Relaxed point defects in W2Ti2AlC3 (P63/mmc)

Each is one defect in a periodic cell, named by the atoms that it adds and removes. Nearby atoms may have rearranged, and its site needn't be the most stable one. Unless it was free, the lattice is the bulk crystal's, which may come from another functional.

One Al vacancy (Al17C54Ti36W36), relaxed in r2SCAN:
143
Lattice="-9.0137 0 0 4.5068 -7.8061 0 0 0 23.7134" pbc="T T T"
C -3.004 -5.204 0.005
C 0 -5.202 0.007
C 3.004 -5.204 0.005
C -4.507 -2.601 0.006
C -1.5 -2.603 0.007
C 1.5 -2.603 0.007
C -6.008 -0.001 0.006
C -3.006 -0.001 0.006
C 0 -0.001 0.005
Ti -4.507 -6.071 1.267
Ti -1.501 -6.072 1.269
Ti 1.501 -6.072 1.269
Ti -6.009 -3.468 1.269
Ti -3.004 -3.468 1.269
Ti 0 -3.469 1.284
Ti -7.511 -0.868 1.269
Ti -4.507 -0.867 1.266
Ti -1.503 -0.868 1.269
C -3.003 -6.94 2.546
C 3.003 -6.94 2.546
C -4.507 -4.335 2.546
C 0 -6.934 2.551
C -1.516 -4.345 2.559
C 1.516 -4.345 2.559
C -6.014 -1.737 2.551
C -3 -1.737 2.551
C 0 -1.718 2.559
W -1.508 -7.803 3.764
W 1.508 -7.803 3.764
W -3.003 -5.203 3.753
W 0 -5.205 3.772
W 3.003 -5.203 3.753
W -7.51 -2.601 3.772
W -4.507 -2.609 3.764
W -1.503 -2.601 3.772
W 0 -0.002 3.753
Al -1.58 -6.073 5.928
Al 1.58 -6.073 5.928
Al -5.969 -3.536 5.928
Al -3.045 -3.536 5.928
Al 0 -3.469 5.928
Al -4.507 -0.867 5.928
Al -7.549 -0.799 5.928
Al -1.464 -0.799 5.928
W -1.508 -7.803 8.093
W 1.508 -7.803 8.093
W -3.003 -5.203 8.103
W 0 -5.205 8.085
W 3.003 -5.203 8.103
W -7.51 -2.601 8.085
W -4.507 -2.609 8.093
W -1.503 -2.601 8.085
W 0 -0.002 8.103
C -3.003 -6.94 9.31
C 0 -6.934 9.306
C 3.003 -6.94 9.31
C -4.507 -4.335 9.31
C -1.516 -4.345 9.298
C 1.516 -4.345 9.298
C -6.014 -1.737 9.306
C -3 -1.737 9.306
C 0 -1.718 9.298
Ti -4.507 -6.071 10.59
Ti -1.501 -6.072 10.588
Ti 1.501 -6.072 10.588
Ti -6.009 -3.468 10.588
Ti -3.004 -3.468 10.588
Ti 0 -3.469 10.572
Ti -7.511 -0.868 10.588
Ti -4.507 -0.867 10.591
Ti -1.503 -0.868 10.588
C 0 -5.202 11.849
C -1.5 -2.603 11.849
C 1.5 -2.603 11.849
C -3.004 -5.204 11.852
C 3.004 -5.204 11.852
C -4.507 -2.601 11.851
C -6.008 -0.001 11.851
C -3.006 -0.001 11.851
C 0 -0.001 11.852
Ti -3.004 -6.939 13.114
Ti 0 -6.938 13.111
Ti 3.004 -6.939 13.114
Ti -4.507 -4.336 13.114
Ti -1.501 -4.336 13.109
Ti 1.501 -4.336 13.109
Ti -6.01 -1.735 13.111
Ti -3.004 -1.735 13.111
Ti 0 -1.736 13.109
C -4.507 -6.071 14.394
C -1.502 -6.071 14.393
C 1.502 -6.071 14.393
C -6.009 -3.47 14.393
C -3.004 -3.47 14.393
C 0 -3.469 14.392
C -7.512 -0.867 14.393
C -4.507 -0.867 14.393
C -1.502 -0.867 14.393
W -3.004 -5.204 15.608
W 0 -5.205 15.608
W 3.004 -5.204 15.608
W -4.507 -2.601 15.609
W -1.503 -2.602 15.608
W 1.503 -2.602 15.608
W -6.008 0 15.609
W -3.005 0 15.609
W 0 0 15.608
Al -3.003 -6.939 17.785
Al 0 -6.94 17.785
Al 3.003 -6.939 17.785
Al -4.507 -4.335 17.785
Al -1.502 -4.337 17.785
Al 1.502 -4.337 17.785
Al -6.008 -1.734 17.785
Al -3.005 -1.734 17.785
Al 0 -1.735 17.785
W -3.004 -5.204 19.962
W 0 -5.205 19.962
W 3.004 -5.204 19.962
W -4.507 -2.601 19.961
W -1.503 -2.602 19.962
W 1.503 -2.602 19.962
W -6.008 0 19.961
W -3.005 0 19.961
W 0 0 19.962
C -4.507 -6.071 21.176
C -1.502 -6.071 21.177
C 1.502 -6.071 21.177
C -6.009 -3.47 21.177
C -3.004 -3.47 21.177
C 0 -3.469 21.178
C -7.512 -0.867 21.177
C -4.507 -0.867 21.177
C -1.502 -0.867 21.177
Ti -3.004 -6.939 22.456
Ti 0 -6.938 22.459
Ti 3.004 -6.939 22.456
Ti -4.507 -4.336 22.456
Ti -1.501 -4.336 22.461
Ti 1.501 -4.336 22.461
Ti -6.01 -1.735 22.459
Ti -3.004 -1.735 22.459
Ti 0 -1.736 22.461
